Relaxed structures from a DFT study of the aqueous oxidation of the Si-Ge bond of SiH2F-GeH3 (a cluster model of SiGe) by peracetic acid; 3 further explicit waters, multistep oxidation

They can include metastable forms and fragments. Learned potentials proposed many of the starting structures.

The reactants' complex (2 C, 1 F, 1 Ge, 15 H, 6 O and 1 Si atoms, singlet), relaxed in B3LYP-D4 in a continuum of water:
26
pbc="F F F"
F -1.624 -2.715 3.163
Si -1.22 -1.629 1.975
Ge 0.092 -2.887 0.425
O -0.549 0.193 0.294
O -1.308 0.22 -0.913
C -0.527 0.181 -2.018
C -1.372 0.078 -3.25
O 0.685 0.204 -1.984
O -0.543 2.626 1.1
O 2.607 0.392 0.062
O 2.123 2.688 1.469
H -0.489 -0.584 2.725
H -2.537 -1.176 1.48
H 1.573 -2.466 0.502
H -0.398 -2.683 -1.02
H 0.006 -4.393 0.755
H 1.854 0.301 -0.563
H -2.416 0.354 -3.056
H -1.334 -0.969 -3.593
H -0.939 0.716 -4.033
H -0.601 1.165 0.623
H -0.992 2.742 1.952
H 2.537 -0.386 0.637
H 2.352 1.868 0.962
H 0.428 2.751 1.286
H 2.593 3.407 1.019

The products' complex (2 C, 1 F, 1 Ge, 15 H, 6 O and 1 Si atoms, singlet), relaxed in B3LYP-D4 in a continuum of water:
26
pbc="F F F"
F -2.248 -1.867 -2.442
Si -1.069 -1.464 -1.388
Ge -2.67 0.187 0.834
O -1.536 -0.132 -0.584
O 1.501 -1.135 0.418
C 1.152 -0.526 1.431
C 0.662 -1.217 2.67
O 1.163 0.786 1.522
O 1.781 2.097 -0.617
O 2.891 -0.162 -1.757
O -0.702 2.25 -1.77
H 0.105 -1.159 -2.219
H -0.934 -2.636 -0.505
H -2.807 -1.154 1.565
H -1.955 1.268 1.645
H -3.98 0.667 0.197
H -1.266 2.972 -1.454
H 0.739 -2.305 2.562
H -0.387 -0.933 2.847
H 1.245 -0.877 3.54
H 1.436 1.258 0.652
H 2.238 1.425 -1.174
H 2.421 -0.449 -2.554
H 2.389 -0.567 -1.011
H 0.905 2.236 -1.057
H -1.071 1.438 -1.354

An intermediate (2 C, 1 F, 1 Ge, 15 H, 6 O and 1 Si atoms, singlet), relaxed in B3LYP-D4 in a continuum of water:
26
pbc="F F F"
F -0.897 -3.133 3.034
Si -0.849 -1.94 1.783
Ge 1.543 -1.743 1.863
O -1.01 -0.485 0.476
O -0.415 -0.853 -0.78
C -1.047 -0.339 -1.846
C -0.398 -0.791 -3.12
O -2.013 0.401 -1.771
O 2.434 1.726 0.335
O -1.407 3.04 -0.901
O -0.08 1.822 0.941
H -1.463 -2.831 0.767
H -1.662 -0.965 2.558
H 2.201 -1.226 0.561
H 1.967 -0.753 2.976
H 2.234 -3.088 2.199
H -0.44 0.857 0.794
H -0.087 0.101 -3.686
H 0.466 -1.441 -2.938
H -1.151 -1.326 -3.718
H 3.001 2.18 0.979
H 2.685 0.788 0.397
H -1.795 2.23 -1.292
H -2.161 3.557 -0.575
H -0.569 2.396 0.251
H 0.913 1.815 0.713

A reactant or product on its own (1 F, 1 Ge, 5 H, 1 O and 1 Si atoms, singlet), relaxed in B3LYP-D4 in a continuum of water:
9
pbc="F F F"
F 0.777 1.969 -1.336
Si 0.735 1.363 0.177
O -0.492 0.325 0.311
Ge -0.833 -1.431 -0.084
H 0.508 2.519 1.063
H 2.047 0.713 0.371
H -1.583 -1.955 1.145
H 0.534 -2.099 -0.294
H -1.693 -1.405 -1.353
